Relaxed structures from a DFT study of these cases:
- tricarbonyl(trimethylenemethane)ruthenium adsorbed on a full inhibitor layer of trimethoxy(propyl)silane (bound by Si(nPr)(OMe)3 → SiC6H15O3* + ½ H2; 1.9 per nm²) on bare Ru(0001)
- the reaction Ru(tmm)(CO)3 → C7H5O3Ru* + H* (by C-H scission; Ru(tmm)(CO)3 = tricarbonyl(trimethylenemethane)ruthenium) at a full inhibitor layer of trimethoxy(propyl)silane (bound by Si(nPr)(OMe)3 → SiC6H15O3* + ½ H2; 1.9 per nm²) on bare Ru(0001)
- the reaction Ru(tmm)(CO)3 → Ru(tmm)(CO)2* + CO* (Ru(tmm)(CO)3 = tricarbonyl(trimethylenemethane)ruthenium) at a full inhibitor layer of trimethoxy(propyl)silane (bound by Si(nPr)(OMe)3 → SiC6H15O3* + ½ H2; 1.9 per nm²) on bare Ru(0001)
- the reaction [C6H15O3Si]* + Ru(tmm)(CO)3 → [C6H15O3Si]Ru(tmm)(CO)2* + CO (Ru(tmm)(CO)3 = tricarbonyl(trimethylenemethane)ruthenium) at a full inhibitor layer of trimethoxy(propyl)silane (bound by Si(nPr)(OMe)3 → SiC6H15O3* + ½ H2; 1.9 per nm²) on bare Ru(0001)
- tricarbonyl(trimethylenemethane)ruthenium adsorbed on a full inhibitor layer of trimethoxy(propyl)silane (bound by Si(nPr)(OMe)3 → SiC6H15O3* + ½ H2; 1.9 per nm²), less one molecule per cell, on bare Ru(0001)
- the reaction Ru(tmm)(CO)3 → Ru(tmm)(CO)2* + CO* (Ru(tmm)(CO)3 = tricarbonyl(trimethylenemethane)ruthenium) at a full inhibitor layer of trimethoxy(propyl)silane (bound by Si(nPr)(OMe)3 → SiC6H15O3* + ½ H2; 1.9 per nm²), less one molecule per cell, on bare Ru(0001)

They can include metastable forms and reference structures, such as a clean host or a free molecule. Learned potentials proposed many of the starting structures, and made any amorphous part.

A slab (C18H45O9Ru100Si3), relaxed in r2SCAN+rVV10 with the first 50 atoms held:
175
Lattice="13.485 0 0 -6.7425 11.6784 0 0 0 27.5" pbc="T T F"
Ru 0 1.557 6
Ru 2.697 1.557 6
Ru 5.394 1.557 6
Ru 8.091 1.557 6
Ru 10.788 1.557 6
Ru -1.349 3.893 6
Ru 1.348 3.893 6
Ru 4.045 3.893 6
Ru 6.742 3.893 6
Ru 9.439 3.893 6
Ru -2.697 6.229 6
Ru 0 6.229 6
Ru 2.697 6.229 6
Ru 5.394 6.229 6
Ru 8.091 6.229 6
Ru -4.046 8.564 6
Ru -1.349 8.564 6
Ru 1.348 8.564 6
Ru 4.045 8.564 6
Ru 6.742 8.564 6
Ru -5.394 10.9 6
Ru -2.697 10.9 6
Ru 0 10.9 6
Ru 2.697 10.9 6
Ru 5.394 10.9 6
Ru 1.348 0.779 8.126
Ru 4.045 0.779 8.126
Ru 6.742 0.779 8.126
Ru 9.439 0.779 8.126
Ru 12.136 0.779 8.126
Ru 0 3.114 8.126
Ru 2.697 3.114 8.126
Ru 5.394 3.114 8.126
Ru 8.091 3.114 8.126
Ru 10.788 3.114 8.126
Ru -1.349 5.45 8.126
Ru 1.348 5.45 8.126
Ru 4.045 5.45 8.126
Ru 6.742 5.45 8.126
Ru 9.439 5.45 8.126
Ru -2.697 7.786 8.126
Ru 0 7.786 8.126
Ru 2.697 7.786 8.126
Ru 5.394 7.786 8.126
Ru 8.091 7.786 8.126
Ru -4.046 10.121 8.126
Ru -1.349 10.121 8.126
Ru 1.348 10.121 8.126
Ru 4.045 10.121 8.126
Ru 6.742 10.121 8.126
Ru 2.692 1.556 10.247
Ru 5.399 1.553 10.25
Ru -2.694 6.225 10.243
Ru 5.389 6.227 10.24
Ru -1.349 8.567 10.247
Ru -2.695 10.902 10.249
Ru 0.001 1.553 10.252
Ru 8.089 1.553 10.258
Ru 10.79 1.56 10.255
Ru -1.344 3.896 10.255
Ru 1.345 3.897 10.263
Ru 4.044 3.893 10.251
Ru 6.74 3.89 10.256
Ru 9.442 3.897 10.251
Ru -0.002 6.227 10.253
Ru 2.695 6.228 10.255
Ru 8.09 6.239 10.254
Ru -4.055 8.564 10.265
Ru 1.346 8.561 10.251
Ru 4.042 8.565 10.25
Ru 6.748 8.564 10.256
Ru -5.393 10.896 10.264
Ru 0.002 10.907 10.254
Ru 2.692 10.901 10.262
Ru 5.391 10.905 10.25
Ru 1.364 0.79 12.286
Ru 4.014 0.802 12.282
Ru 9.473 0.796 12.344
Ru 12.135 0.778 12.27
Ru 0.006 3.08 12.344
Ru 2.723 3.089 12.282
Ru 5.362 3.125 12.307
Ru 8.111 3.143 12.285
Ru 10.773 3.119 12.279
Ru 4.054 5.45 12.286
Ru 6.733 5.419 12.294
Ru 9.423 5.424 12.281
Ru 1.368 5.471 12.339
Ru -2.68 7.785 12.291
Ru -0.016 7.803 12.276
Ru 2.721 7.789 12.282
Ru 5.345 7.784 12.283
Ru -4.021 10.13 12.344
Ru -1.35 10.101 12.274
Ru 1.339 10.087 12.341
Ru 4.052 10.11 12.276
Ru 6.705 10.14 12.339
Ru 6.722 0.81 12.359
Ru -1.37 5.472 12.366
Ru 8.056 7.746 12.364
C 6.535 0.866 14.532
H 5.503 2.798 14.516
C -1.56 5.501 14.538
H 6.592 5.761 14.503
H -2.629 7.402 14.475
C 7.875 7.512 14.534
O 9.48 0.729 14.614
O -0.015 3.119 14.634
O 1.318 5.513 14.637
H 5.711 7.275 14.609
O -4.103 9.998 14.586
O 1.295 10.151 14.595
O 6.747 10.173 14.635
H 5.732 0.136 14.675
H -2.374 4.782 14.723
H 4.751 10.617 14.747
H 7.974 3.291 14.798
H 8.757 6.937 14.836
H 0.318 1.118 14.886
H 3.261 6.112 14.858
H -2.082 9.98 14.925
H 11.394 1.319 15.02
C 6.622 6.767 14.984
H 2.871 8.87 15.016
Si 8.046 0.058 15.115
H 3.005 4.376 15.116
Si -0.055 4.701 15.149
H 1.244 8.164 15.078
Si 8.024 9.211 15.131
C 6.147 2.19 15.196
H 10.175 2.596 15.179
C -1.953 6.839 15.165
H 1.698 2.145 15.317
C 2.586 5.371 15.298
H -1.083 7.501 15.271
C 1.836 9.048 15.329
C 10.384 1.539 15.37
C 0.609 2.057 15.368
C 5.538 10.233 15.405
C -2.989 10.392 15.383
H -2.93 11.484 15.389
C 7.312 3.053 15.646
H 5.249 9.244 15.768
H 5.488 1.996 16.057
H 6.968 4.003 16.054
H 5.673 10.915 16.248
H 10.28 1.313 16.433
H 0.27 2.085 16.406
H 7.911 2.552 16.413
H 2.478 5.55 16.368
H 9.933 6.023 16.371
H 1.796 9.257 16.401
H -3.094 10.008 16.399
C 6.474 6.55 16.492
C -2.691 6.687 16.494
H 5.615 5.909 16.711
O 0.15 4.505 16.776
O 8.06 9.344 16.775
H -5.363 11.439 16.808
O 1.523 11.653 16.752
H 7.369 6.078 16.904
H -3.063 7.642 16.874
H 6.344 7.498 17.018
H -0.228 10.608 17.227
H -2.05 6.24 17.255
H 0.418 6.517 17.296
C -5.42 10.575 17.48
C 0.426 11.4 17.613
C 0.376 5.514 17.738
H 6.569 0.626 17.754
H 7.154 10.659 18.078
H -4.562 10.606 18.155
H 1.323 5.323 18.251
H -0.422 5.5 18.483
H 0.816 11.082 18.582

A slab (C25H51O12Ru101Si3), relaxed in r2SCAN+rVV10 with the first 50 atoms held:
192
Lattice="13.485 0 0 -6.7425 11.6784 0 0 0 30" pbc="T T F"
Ru 0 1.557 6
Ru 2.697 1.557 6
Ru 5.394 1.557 6
Ru 8.091 1.557 6
Ru 10.788 1.557 6
Ru -1.349 3.893 6
Ru 1.348 3.893 6
Ru 4.045 3.893 6
Ru 6.742 3.893 6
Ru 9.439 3.893 6
Ru -2.697 6.229 6
Ru 0 6.229 6
Ru 2.697 6.229 6
Ru 5.394 6.229 6
Ru 8.091 6.229 6
Ru -4.046 8.564 6
Ru -1.349 8.564 6
Ru 1.348 8.564 6
Ru 4.045 8.564 6
Ru 6.742 8.564 6
Ru -5.394 10.9 6
Ru -2.697 10.9 6
Ru 0 10.9 6
Ru 2.697 10.9 6
Ru 5.394 10.9 6
Ru 1.348 0.779 8.126
Ru 4.045 0.779 8.126
Ru 6.742 0.779 8.126
Ru 9.439 0.779 8.126
Ru 12.136 0.779 8.126
Ru 0 3.114 8.126
Ru 2.697 3.114 8.126
Ru 5.394 3.114 8.126
Ru 8.091 3.114 8.126
Ru 10.788 3.114 8.126
Ru -1.349 5.45 8.126
Ru 1.348 5.45 8.126
Ru 4.045 5.45 8.126
Ru 6.742 5.45 8.126
Ru 9.439 5.45 8.126
Ru -2.697 7.786 8.126
Ru 0 7.786 8.126
Ru 2.697 7.786 8.126
Ru 5.394 7.786 8.126
Ru 8.091 7.786 8.126
Ru -4.046 10.121 8.126
Ru -1.349 10.121 8.126
Ru 1.348 10.121 8.126
Ru 4.045 10.121 8.126
Ru 6.742 10.121 8.126
Ru 2.69 1.558 10.246
Ru 4.042 3.893 10.245
Ru -2.694 6.224 10.242
Ru 5.39 6.228 10.242
Ru -1.347 8.572 10.248
Ru 4.042 8.563 10.249
Ru -2.694 10.9 10.25
Ru -0.002 1.552 10.25
Ru 5.402 1.554 10.25
Ru 8.092 1.554 10.255
Ru 10.789 1.555 10.258
Ru -1.347 3.893 10.251
Ru 1.345 3.898 10.262
Ru 6.739 3.89 10.258
Ru 9.439 3.897 10.253
Ru -0.001 6.225 10.254
Ru 2.695 6.228 10.256
Ru 8.091 6.24 10.256
Ru -4.055 8.567 10.269
Ru 1.346 8.561 10.256
Ru 6.749 8.562 10.254
Ru -5.39 10.896 10.267
Ru 0.006 10.909 10.259
Ru 2.692 10.901 10.265
Ru 5.392 10.907 10.25
Ru 1.354 0.793 12.28
Ru 4.018 0.802 12.276
Ru 9.471 0.797 12.348
Ru 12.134 0.777 12.274
Ru -0.005 3.086 12.338
Ru 2.724 3.095 12.28
Ru 5.361 3.129 12.3
Ru 8.098 3.141 12.286
Ru 10.769 3.114 12.281
Ru 4.06 5.446 12.29
Ru 6.734 5.418 12.303
Ru 9.422 5.42 12.285
Ru 1.379 5.465 12.346
Ru -2.684 7.792 12.286
Ru -0.002 7.803 12.277
Ru 2.727 7.784 12.284
Ru 5.351 7.773 12.276
Ru -4.019 10.138 12.349
Ru -1.342 10.107 12.276
Ru 1.356 10.085 12.342
Ru 4.053 10.113 12.274
Ru 6.709 10.134 12.337
Ru 6.726 0.804 12.363
Ru -1.379 5.468 12.351
Ru 8.075 7.749 12.368
H -2.441 7.62 14.41
C 6.465 0.683 14.521
C -1.533 5.638 14.515
H 6.757 5.742 14.494
H 5.117 2.388 14.642
O -0.073 3.149 14.608
O 1.323 5.494 14.644
C 8.001 7.528 14.55
O -4.135 10.086 14.642
O 1.469 10.142 14.612
O 6.679 10.1 14.583
H -0.973 11.508 14.581
O 9.442 0.804 14.743
H 5.85 7.232 14.696
H -0.704 7.636 14.673
H 3.319 0.338 14.761
H 9.782 2.847 14.836
H -2.45 5.102 14.803
H 2.592 8.431 14.75
H 4.755 9.373 14.801
H 7.457 3.305 14.923
H 8.918 7.004 14.855
H 0.309 1.167 14.981
H 1.744 2.217 15.011
H 3.231 6.163 14.968
C 6.78 6.73 15.015
C -1.62 7.093 14.963
Si 8.042 0.031 15.135
Si -0.08 4.741 15.122
Si 7.999 9.245 15.138
H 4.969 11.112 15.102
H 11.165 1.799 15.233
C 5.868 1.876 15.274
C 0.69 2.142 15.299
H 3.007 4.433 15.261
C 5.411 10.126 15.254
C 10.088 1.93 15.355
C 2.55 5.419 15.389
C 1.982 9.064 15.405
C -3.597 11.163 15.425
C 6.875 2.901 15.764
H 1.151 8.471 15.797
H -2.646 10.842 15.857
H 5.294 1.505 16.139
H 6.377 3.744 16.245
H 2.593 9.447 16.226
H -4.29 11.45 16.218
H 5.554 9.93 16.317
H 9.831 1.986 16.414
H 0.579 2.257 16.377
H 2.351 5.619 16.443
C -1.893 7.333 16.447
H 7.569 2.466 16.488
C 6.693 6.441 16.514
H -0.375 10.357 16.503
H -2.045 8.397 16.647
H 5.817 5.828 16.743
O 0.109 4.66 16.761
H -2.795 6.801 16.763
O 7.849 9.529 16.753
O 1.318 11.554 16.832
H 7.581 5.901 16.857
H -1.06 6.981 17.061
H 6.612 7.366 17.088
H -1.91 4.549 17.282
C 0.132 10.883 17.317
O 12.352 0.551 17.623
H -0.952 3.092 17.625
C -0.929 4.186 17.607
C 3.429 2.522 17.683
H -4.587 7.974 17.66
H -0.553 11.615 17.748
C -4.821 9.034 17.795
C 11.244 0.331 17.866
O 3.894 3.522 17.915
H -3.882 9.594 17.856
H 0.425 10.163 18.079
Ru 9.548 0.116 18.623
H 8.349 2.734 18.579
H -0.742 4.55 18.618
H 8.126 9.156 18.736
C 2.982 9.94 18.909
H 10.13 2.916 19.007
C 9.23 2.314 19.053
O 3.155 8.834 19.185
H 7.001 0.961 19.68
C 7.913 0.579 20.124
C 9.059 1.422 20.151
C 10.27 0.744 20.546
H 11.204 1.295 20.517
H 1.05 11.511 20.899
H 3.466 11.662 21.315

A slab (C24H51O11Ru101Si3), relaxed in r2SCAN+rVV10 with the first 50 atoms held:
190
Lattice="13.485 0 0 -6.7425 11.6784 0 0 0 30" pbc="T T F"
Ru 0 1.557 6
Ru 2.697 1.557 6
Ru 5.394 1.557 6
Ru 8.091 1.557 6
Ru 10.788 1.557 6
Ru -1.349 3.893 6
Ru 1.348 3.893 6
Ru 4.045 3.893 6
Ru 6.742 3.893 6
Ru 9.439 3.893 6
Ru -2.697 6.229 6
Ru 0 6.229 6
Ru 2.697 6.229 6
Ru 5.394 6.229 6
Ru 8.091 6.229 6
Ru -4.046 8.564 6
Ru -1.349 8.564 6
Ru 1.348 8.564 6
Ru 4.045 8.564 6
Ru 6.742 8.564 6
Ru -5.394 10.9 6
Ru -2.697 10.9 6
Ru 0 10.9 6
Ru 2.697 10.9 6
Ru 5.394 10.9 6
Ru 1.348 0.779 8.126
Ru 4.045 0.779 8.126
Ru 6.742 0.779 8.126
Ru 9.439 0.779 8.126
Ru 12.136 0.779 8.126
Ru 0 3.114 8.126
Ru 2.697 3.114 8.126
Ru 5.394 3.114 8.126
Ru 8.091 3.114 8.126
Ru 10.788 3.114 8.126
Ru -1.349 5.45 8.126
Ru 1.348 5.45 8.126
Ru 4.045 5.45 8.126
Ru 6.742 5.45 8.126
Ru 9.439 5.45 8.126
Ru -2.697 7.786 8.126
Ru 0 7.786 8.126
Ru 2.697 7.786 8.126
Ru 5.394 7.786 8.126
Ru 8.091 7.786 8.126
Ru -4.046 10.121 8.126
Ru -1.349 10.121 8.126
Ru 1.348 10.121 8.126
Ru 4.045 10.121 8.126
Ru 6.742 10.121 8.126
Ru 2.69 1.558 10.245
Ru 4.042 3.893 10.246
Ru -2.695 6.224 10.242
Ru 5.389 6.227 10.241
Ru -1.347 8.572 10.248
Ru 4.042 8.563 10.249
Ru -2.694 10.9 10.25
Ru -0.003 1.553 10.251
Ru 5.402 1.554 10.25
Ru 8.091 1.554 10.256
Ru 10.789 1.555 10.257
Ru -1.347 3.893 10.251
Ru 1.345 3.898 10.263
Ru 6.739 3.89 10.258
Ru 9.439 3.897 10.252
Ru -0.001 6.225 10.254
Ru 2.695 6.228 10.256
Ru 8.091 6.24 10.256
Ru -4.055 8.567 10.27
Ru 1.345 8.561 10.256
Ru 6.75 8.563 10.254
Ru -5.39 10.896 10.267
Ru 0.005 10.908 10.258
Ru 2.692 10.901 10.265
Ru 5.392 10.907 10.25
Ru 1.355 0.793 12.28
Ru 4.017 0.8 12.276
Ru 9.471 0.798 12.348
Ru 12.134 0.778 12.273
Ru -0.005 3.086 12.34
Ru 2.724 3.095 12.28
Ru 5.36 3.128 12.302
Ru 8.099 3.142 12.285
Ru 10.768 3.115 12.28
Ru 4.057 5.446 12.29
Ru 6.733 5.418 12.301
Ru 9.422 5.421 12.285
Ru 1.379 5.465 12.347
Ru -2.685 7.792 12.287
Ru -0.003 7.804 12.277
Ru 2.726 7.785 12.284
Ru 5.35 7.773 12.277
Ru -4.02 10.137 12.348
Ru -1.344 10.107 12.275
Ru 1.353 10.087 12.342
Ru 4.052 10.114 12.274
Ru 6.708 10.136 12.336
Ru 6.726 0.805 12.364
Ru -1.38 5.468 12.351
Ru 8.074 7.75 12.369
H -2.463 7.61 14.41
C 6.48 0.72 14.529
C -1.541 5.635 14.513
H 6.717 5.761 14.491
H 5.181 2.466 14.609
O -0.068 3.154 14.611
O 1.319 5.501 14.649
H 5.82 7.265 14.642
C 7.977 7.533 14.552
O -4.14 10.082 14.64
O 6.675 10.109 14.584
O 1.461 10.156 14.613
H -0.973 11.56 14.601
O 9.456 0.808 14.736
H -0.727 7.638 14.679
H 3.334 0.325 14.769
H 9.842 2.841 14.824
H -2.456 5.094 14.797
H 2.605 8.458 14.752
H 4.74 9.411 14.801
H 7.543 3.316 14.902
H 3.238 6.142 14.949
H 8.882 6.992 14.867
H 0.304 1.175 15.009
H 1.746 2.214 15.002
C 6.736 6.757 14.997
C -1.639 7.088 14.964
Si 8.05 0.048 15.137
Si -0.085 4.746 15.123
Si 7.99 9.25 15.139
H 4.98 11.145 15.108
H 11.199 1.764 15.229
C 5.908 1.939 15.26
C 10.125 1.919 15.347
C 0.697 2.151 15.307
H 2.973 4.435 15.344
C 5.408 10.152 15.256
C 2.54 5.437 15.407
C 1.967 9.07 15.399
C -3.572 11.14 15.424
C 6.94 2.942 15.743
H 1.134 8.46 15.756
H -2.612 10.804 15.824
H 5.308 1.607 16.123
H 6.463 3.807 16.205
H 2.549 9.445 16.244
H -4.243 11.417 16.24
H 5.549 9.95 16.318
H 9.866 1.985 16.406
H 0.6 2.284 16.384
H 2.338 5.703 16.446
C -1.918 7.322 16.448
H 7.614 2.497 16.481
C 6.592 6.494 16.496
H -0.355 10.369 16.511
H -2.08 8.386 16.65
H 5.705 5.886 16.699
O 0.095 4.675 16.763
H -2.816 6.783 16.761
O 7.849 9.54 16.754
O 1.338 11.568 16.834
H 7.464 5.958 16.882
H -1.084 6.977 17.064
H 6.49 7.427 17.053
H -1.933 4.462 17.222
C 0.147 10.905 17.321
O 12.384 0.558 17.64
C -0.942 4.201 17.609
H 8.843 7.939 17.64
H -0.889 3.114 17.72
H -0.539 11.644 17.737
C -4.853 9 17.798
C 11.274 0.341 17.874
H -3.901 9.534 17.889
H 0.435 10.195 18.093
Ru 9.576 0.121 18.625
H 8.371 2.736 18.586
H -0.823 4.66 18.592
H 8.08 9.113 18.733
C 3.024 9.946 18.899
H 10.151 2.921 19.015
C 9.252 2.318 19.06
O 3.211 8.84 19.162
H 7.026 0.958 19.682
C 7.938 0.577 20.126
C 9.082 1.423 20.156
C 10.295 0.746 20.549
H 11.227 1.3 20.522
H 1.077 11.506 20.899
H 3.492 11.662 21.317

A slab (C19H36O9Ru101Si2), relaxed in r2SCAN+rVV10 with the first 50 atoms held:
167
Lattice="13.485 0 0 -6.7425 11.6784 0 0 0 25" pbc="T T F"
Ru 0 1.557 6
Ru 2.697 1.557 6
Ru 5.394 1.557 6
Ru 8.091 1.557 6
Ru 10.788 1.557 6
Ru -1.349 3.893 6
Ru 1.348 3.893 6
Ru 4.045 3.893 6
Ru 6.742 3.893 6
Ru 9.439 3.893 6
Ru -2.697 6.229 6
Ru 0 6.229 6
Ru 2.697 6.229 6
Ru 5.394 6.229 6
Ru 8.091 6.229 6
Ru -4.046 8.564 6
Ru -1.349 8.564 6
Ru 1.348 8.564 6
Ru 4.045 8.564 6
Ru 6.742 8.564 6
Ru -5.394 10.9 6
Ru -2.697 10.9 6
Ru 0 10.9 6
Ru 2.697 10.9 6
Ru 5.394 10.9 6
Ru 1.348 0.779 8.126
Ru 4.045 0.779 8.126
Ru 6.742 0.779 8.126
Ru 9.439 0.779 8.126
Ru 12.136 0.779 8.126
Ru 0 3.114 8.126
Ru 2.697 3.114 8.126
Ru 5.394 3.114 8.126
Ru 8.091 3.114 8.126
Ru 10.788 3.114 8.126
Ru -1.349 5.45 8.126
Ru 1.348 5.45 8.126
Ru 4.045 5.45 8.126
Ru 6.742 5.45 8.126
Ru 9.439 5.45 8.126
Ru -2.697 7.786 8.126
Ru 0 7.786 8.126
Ru 2.697 7.786 8.126
Ru 5.394 7.786 8.126
Ru 8.091 7.786 8.126
Ru -4.046 10.121 8.126
Ru -1.349 10.121 8.126
Ru 1.348 10.121 8.126
Ru 4.045 10.121 8.126
Ru 6.742 10.121 8.126
Ru -1.346 3.898 10.25
Ru 4.043 3.895 10.244
Ru 6.738 3.889 10.244
Ru 8.087 6.232 10.212
Ru -1.358 8.574 10.24
Ru 6.761 8.566 10.236
Ru -5.382 10.912 10.21
Ru -2.702 10.89 10.235
Ru 5.386 10.907 10.228
Ru 0 1.55 10.262
Ru 2.688 1.549 10.251
Ru 5.398 1.554 10.259
Ru 8.091 1.556 10.257
Ru 10.787 1.562 10.256
Ru 1.349 3.901 10.261
Ru 9.448 3.893 10.252
Ru -2.694 6.225 10.264
Ru 0.002 6.216 10.261
Ru 2.696 6.233 10.262
Ru 5.394 6.225 10.256
Ru -4.066 8.571 10.266
Ru 1.348 8.561 10.258
Ru 4.036 8.568 10.253
Ru 0.009 10.905 10.262
Ru 2.687 10.9 10.284
Ru 1.364 0.794 12.289
Ru 4.024 0.803 12.283
Ru 6.714 0.815 12.346
Ru 9.456 0.814 12.342
Ru 12.134 0.799 12.263
Ru 0.005 3.086 12.332
Ru 2.725 3.085 12.272
Ru 5.36 3.122 12.3
Ru 8.107 3.116 12.277
Ru 10.782 3.124 12.277
Ru 9.428 5.447 12.314
Ru 1.398 5.453 12.344
Ru 4.064 5.464 12.287
Ru 6.728 5.455 12.324
Ru -2.685 7.808 12.278
Ru -0.008 7.795 12.279
Ru 2.725 7.773 12.285
Ru 5.353 7.758 12.279
Ru -1.345 10.113 12.273
Ru 1.342 10.093 12.333
Ru 4.057 10.123 12.314
Ru -1.364 5.474 12.363
Ru 8.089 7.757 12.426
Ru 6.774 10.133 12.35
Ru -4.03 10.124 12.605
C 7.991 6.273 14.042
H 7.12 5.509 14.149
C 5.837 10.016 14.087
H 8.919 5.647 14.255
C -3.391 10.368 14.325
H -0.247 7.607 14.441
C 6.47 0.854 14.498
H 5.451 2.795 14.484
C -1.345 5.727 14.526
H -1.995 7.8 14.477
O 4.723 10.252 14.529
O 9.391 0.761 14.579
O -0.07 3.116 14.58
O 1.439 5.387 14.633
O 1.271 10.138 14.576
H 5.652 0.148 14.684
H 7.977 3.24 14.68
Ru 7.605 9.256 14.657
H 1.856 8.186 14.813
H 0.19 1.102 14.86
H -2.311 5.351 14.887
H 3.364 6.009 14.945
C -1.173 7.196 14.912
Si 7.981 0.049 15.099
H 11.353 0.996 15.129
H 1.652 2.065 15.139
C 6.123 2.197 15.15
H 10.382 2.492 15.097
Si 0.013 4.691 15.129
H 5.629 7.272 15.052
H 3.109 4.27 15.199
C 7.792 7.17 15.21
C 0.569 2.033 15.287
O -2.841 10.541 15.349
C 10.381 1.43 15.366
C 2.677 5.263 15.354
C 1.92 9.123 15.375
C 7.305 3.069 15.54
H -3.616 7.663 15.494
H 2.965 9.376 15.543
C 6.495 7.644 15.599
H 6.978 4.048 15.897
C 8.864 7.829 15.855
H 5.497 2.022 16.037
C -5.847 10.383 16.136
H 0.33 2.085 16.349
H 7.903 2.602 16.329
H 1.391 9.022 16.323
H 10.158 1.297 16.425
H 2.496 5.442 16.415
C -1.095 7.531 16.403
H 6.32 7.864 16.647
H -1.109 8.614 16.551
O 8.177 0.004 16.729
O 0.214 4.567 16.756
H -1.952 7.11 16.935
H -0.189 7.121 16.854
H 8.771 8.102 16.898
O -5.815 11.091 17.05
H -0.589 11.251 17.073
H -1.809 4.611 17.277
C -0.843 4.255 17.65
C 0.348 11.428 17.611
H -0.908 3.174 17.811
H 0.576 10.548 18.218
H 6.955 0.607 18.274
H -0.641 4.737 18.607

A slab (C19H36O9Ru101Si2), relaxed in r2SCAN+rVV10 with the first 50 atoms held:
167
Lattice="13.485 0 0 -6.7425 11.6784 0 0 0 25" pbc="T T F"
Ru 0 1.557 6
Ru 2.697 1.557 6
Ru 5.394 1.557 6
Ru 8.091 1.557 6
Ru 10.788 1.557 6
Ru -1.349 3.893 6
Ru 1.348 3.893 6
Ru 4.045 3.893 6
Ru 6.742 3.893 6
Ru 9.439 3.893 6
Ru -2.697 6.229 6
Ru 0 6.229 6
Ru 2.697 6.229 6
Ru 5.394 6.229 6
Ru 8.091 6.229 6
Ru -4.046 8.564 6
Ru -1.349 8.564 6
Ru 1.348 8.564 6
Ru 4.045 8.564 6
Ru 6.742 8.564 6
Ru -5.394 10.9 6
Ru -2.697 10.9 6
Ru 0 10.9 6
Ru 2.697 10.9 6
Ru 5.394 10.9 6
Ru 1.348 0.779 8.126
Ru 4.045 0.779 8.126
Ru 6.742 0.779 8.126
Ru 9.439 0.779 8.126
Ru 12.136 0.779 8.126
Ru 0 3.114 8.126
Ru 2.697 3.114 8.126
Ru 5.394 3.114 8.126
Ru 8.091 3.114 8.126
Ru 10.788 3.114 8.126
Ru -1.349 5.45 8.126
Ru 1.348 5.45 8.126
Ru 4.045 5.45 8.126
Ru 6.742 5.45 8.126
Ru 9.439 5.45 8.126
Ru -2.697 7.786 8.126
Ru 0 7.786 8.126
Ru 2.697 7.786 8.126
Ru 5.394 7.786 8.126
Ru 8.091 7.786 8.126
Ru -4.046 10.121 8.126
Ru -1.349 10.121 8.126
Ru 1.348 10.121 8.126
Ru 4.045 10.121 8.126
Ru 6.742 10.121 8.126
Ru 2.7 1.559 10.247
Ru 5.402 1.556 10.249
Ru -1.343 3.89 10.25
Ru 4.043 3.897 10.248
Ru 6.742 3.892 10.244
Ru 5.395 6.22 10.248
Ru 8.094 6.224 10.209
Ru -4.052 8.56 10.246
Ru 4.048 8.572 10.243
Ru 6.747 8.575 10.242
Ru -5.408 10.912 10.226
Ru -2.683 10.904 10.223
Ru 5.39 10.905 10.239
Ru 0.001 1.544 10.256
Ru 8.091 1.556 10.255
Ru 10.791 1.552 10.263
Ru 1.349 3.897 10.259
Ru 9.452 3.897 10.254
Ru -2.691 6.22 10.266
Ru 0.007 6.216 10.265
Ru 2.698 6.231 10.256
Ru -1.344 8.568 10.25
Ru 1.353 8.566 10.267
Ru 0.007 10.903 10.271
Ru 2.693 10.908 10.275
Ru 1.384 0.795 12.29
Ru 4.021 0.811 12.268
Ru 6.717 0.831 12.344
Ru 9.445 0.824 12.346
Ru 12.143 0.788 12.338
Ru 0.007 3.075 12.333
Ru 2.72 3.085 12.273
Ru 5.364 3.125 12.3
Ru 8.107 3.122 12.272
Ru 10.79 3.117 12.282
Ru 1.406 5.449 12.342
Ru 9.429 5.446 12.323
Ru 4.066 5.473 12.287
Ru 6.734 5.46 12.316
Ru -2.698 7.781 12.274
Ru 0.008 7.777 12.292
Ru 2.741 7.796 12.286
Ru 5.357 7.775 12.275
Ru -4.064 10.132 12.341
Ru -1.358 10.133 12.309
Ru 1.372 10.109 12.344
Ru 4.041 10.08 12.343
Ru -1.349 5.459 12.353
Ru 8.056 7.766 12.378
Ru 6.817 10.085 12.434
C 5.432 10.844 13.726
C 7.98 6.34 14.047
H 7.074 5.638 14.184
H 8.883 5.671 14.244
C -3.18 9.903 14.156
H -0.142 7.582 14.316
H 5.442 2.921 14.386
C 6.444 0.959 14.492
C -1.26 5.706 14.512
H -1.908 7.761 14.492
O 9.371 0.871 14.593
O -0.015 3.099 14.585
O 1.503 5.375 14.634
Ru -5.009 9.278 14.581
O -2.041 10.086 14.55
O 1.296 10.241 14.597
H 5.623 0.261 14.675
H 7.941 3.365 14.718
H -2.227 5.36 14.9
H 3.444 5.968 14.92
C -1.05 7.179 14.852
H 5.876 7.954 14.888
H 2.015 8.341 14.891
O 5.241 10.89 14.918
H 0.096 1.09 15.016
H 1.668 1.927 14.971
H 10.145 2.746 14.997
Si 7.956 0.16 15.104
C 6.076 2.317 15.093
Si 0.084 4.668 15.132
H 11.261 1.365 15.216
H 3.158 4.233 15.193
C 7.917 7.278 15.209
C 0.622 2.004 15.284
C 2.747 5.236 15.341
H 3.16 9.637 15.336
C 10.242 1.715 15.36
C 2.115 9.323 15.36
C 7.23 3.192 15.544
C 6.774 8.061 15.493
H -3.471 7.12 15.681
H 5.385 2.169 15.936
H 6.882 4.17 15.883
C -4.388 7.641 15.925
C -5.235 10.499 15.955
C -0.819 7.564 16.315
H 9.969 1.654 16.414
H 0.567 2.166 16.359
H 7.782 2.725 16.364
H 2.582 5.428 16.402
H -0.812 8.652 16.413
H 1.754 9.287 16.388
H 6.623 8.429 16.5
O 8.145 0.136 16.736
H 0.125 7.164 16.69
O 0.272 4.549 16.76
O -5.358 11.26 16.818
H -1.623 7.174 16.945
H -4.481 7.96 16.956
H -1.263 3.21 17.233
H 6.121 0.192 17.25
C -0.792 4.128 17.603
C 0.344 11.536 17.64
H -1.558 4.905 17.681
H 0.282 10.462 17.842
H 7.291 0.375 18.578
H -0.383 3.931 18.593
